Relaxed point defects in CdGa4As4Se (R3m)

Each is one defect in a periodic cell, named by the atoms that it adds and removes. Nearby atoms may have rearranged, and its site needn't be the most stable one. Unless it was free, the lattice is the bulk crystal's, which may come from another functional.

One interstitial Se atom (As28Cd7Ga28Se8), loosely relaxed in r2SCAN:
71
Lattice="-8.0845 -7.0014 0 2.0211 -10.5021 0 0 -2.3338 16.8173" pbc="T T T"
Cd -6.062 -10.359 0.026
Cd -0.1 -7.026 0.036
Cd -4.181 -6.714 0.133
Cd -2.203 -3.471 0.095
Se -3.091 -14.41 1.122
As -6.006 -17.549 2.59
As -1.955 -10.56 2.586
As -5.998 -10.532 2.613
As 0.039 -7.039 2.617
As -3.971 -7.058 2.694
As -1.929 -3.558 2.686
As -3.971 -14.065 3.232
Ga 0.077 -11.721 3.41
Ga -5.995 -8.208 3.435
Ga -1.952 -8.248 3.422
Ga 0.1 -4.713 3.433
Ga -6.092 -15.277 3.467
Ga -3.966 -11.622 3.485
Ga -3.841 -4.793 3.653
As -6.048 -15.233 5.922
As -3.993 -11.67 5.935
As 0.049 -11.694 5.873
As -6.015 -8.198 5.888
As -1.967 -8.21 5.89
As 0.068 -4.704 5.887
As -3.928 -4.73 6.064
Ga -3.988 -16.382 6.694
Ga -6.004 -12.887 6.659
Ga -1.951 -12.857 6.69
Ga -3.983 -9.352 6.706
Ga 0.031 -9.39 6.713
Ga -1.898 -5.905 6.728
Ga 0.058 -2.366 6.652
As -4.02 -16.351 9.148
As -6.041 -12.88 9.101
As -1.982 -12.844 9.144
As 0.052 -2.344 9.098
As -4.012 -9.357 9.152
As 0.005 -9.363 9.156
As -1.973 -5.858 9.152
Ga -6.042 -17.525 9.91
Ga -4.008 -14.01 9.911
Ga -6.027 -10.565 9.881
Ga -3.999 -7.027 9.911
Ga 0.03 -7.027 9.919
Ga -1.946 -3.507 9.88
Ga -1.994 -10.53 9.967
As -6.055 -10.579 12.328
As -4.023 -7.01 12.349
As -1.95 -3.474 12.32
As -6.064 -17.508 12.358
As -4.039 -13.991 12.365
As -2.017 -10.511 12.427
As -0.036 -6.992 12.355
Ga -1.947 -15.141 12.987
Ga -6.049 -8.247 12.986
Ga -6.092 -15.152 13.057
Ga -4.025 -11.681 13.208
Ga 0.024 -11.675 13.174
Ga -2.02 -8.181 13.194
Ga 0.015 -4.681 13.196
Se -1.964 -15.034 15.35
Se -6.168 -8.287 15.356
Se -6.388 -14.953 15.462
Se -0.046 -11.662 15.605
Se -4.074 -11.497 15.636
Se -2.09 -8.12 15.623
Se -0.108 -4.671 15.626
Cd -4.271 -16.222 15.77
Cd -2.13 -12.829 16.811
Cd 1.984 -12.821 16.816

One interstitial Se atom (As28Cd7Ga28Se8, charge -1, atomic moments summing to 0.6 μB), loosely relaxed in r2SCAN:
71
Lattice="-8.0845 -7.0014 0 2.0211 -10.5021 0 0 -2.3338 16.8173" pbc="T T T"
Cd -6.049 -17.443 0.006
Cd -6.073 -10.435 0.045
Cd -4.137 -6.972 0.059
Cd -0.158 -7.012 0.056
Cd -1.957 -3.402 0.072
Se -4.276 -4.398 0.957
As -6.029 -17.523 2.608
As -1.946 -10.606 2.599
As -6.007 -10.538 2.627
As -0.074 -7.049 2.646
As -4.023 -7.182 2.711
As -4.189 -13.999 2.827
As -1.809 -3.523 2.751
Ga -3.988 -11.661 3.431
Ga 0.102 -11.717 3.446
Ga -3.951 -4.757 3.374
Ga -6.171 -15.237 3.452
Ga -2.021 -8.309 3.462
Ga -6.055 -8.233 3.458
Ga 0.131 -4.734 3.483
As -6.094 -15.222 5.913
As -4.036 -11.686 5.896
As 0.011 -11.68 5.905
As -6.077 -8.201 5.909
As -2.014 -8.211 5.916
As -4.03 -4.696 5.877
As 0.033 -4.72 5.927
Ga -4.03 -16.362 6.662
Ga -6.034 -12.89 6.676
Ga -2.002 -12.87 6.661
Ga -4.035 -9.367 6.687
Ga -0.008 -9.373 6.73
Ga -2.007 -5.869 6.674
Ga 0.009 -2.375 6.679
As -4.056 -16.349 9.123
As -6.071 -12.858 9.119
As -2.031 -12.853 9.124
As -4.051 -9.349 9.141
As -2.032 -5.844 9.129
As 0.003 -2.34 9.125
As -0.029 -9.35 9.169
Ga -6.073 -17.512 9.916
Ga -4.052 -14.019 9.909
Ga -6.058 -10.536 9.906
Ga -2.035 -10.535 9.946
Ga -4.045 -7.017 9.927
Ga -0.004 -7.009 9.922
Ga -2.002 -3.505 9.9
As -2.01 -3.482 12.344
As -6.104 -17.497 12.362
As -4.079 -13.991 12.355
As -6.083 -10.531 12.351
As -2.051 -10.517 12.401
As -4.068 -6.991 12.366
As -0.026 -7.002 12.372
Ga -6.076 -15.174 13.13
Ga -2.019 -15.118 13.07
Ga -6.107 -8.199 13.077
Ga -0.008 -4.677 13.146
Ga -4.062 -11.681 13.175
Ga -0.011 -11.673 13.176
Ga -2.038 -8.18 13.154
Se -2.049 -15.085 15.412
Se -6.16 -8.148 15.436
Se -6.276 -15.077 15.562
Se -0.03 -11.651 15.604
Se -4.061 -11.628 15.603
Se -2.068 -8.122 15.552
Se -0.003 -4.613 15.577
Cd -4.297 -16.188 16.694
Cd -2.046 -12.879 16.811
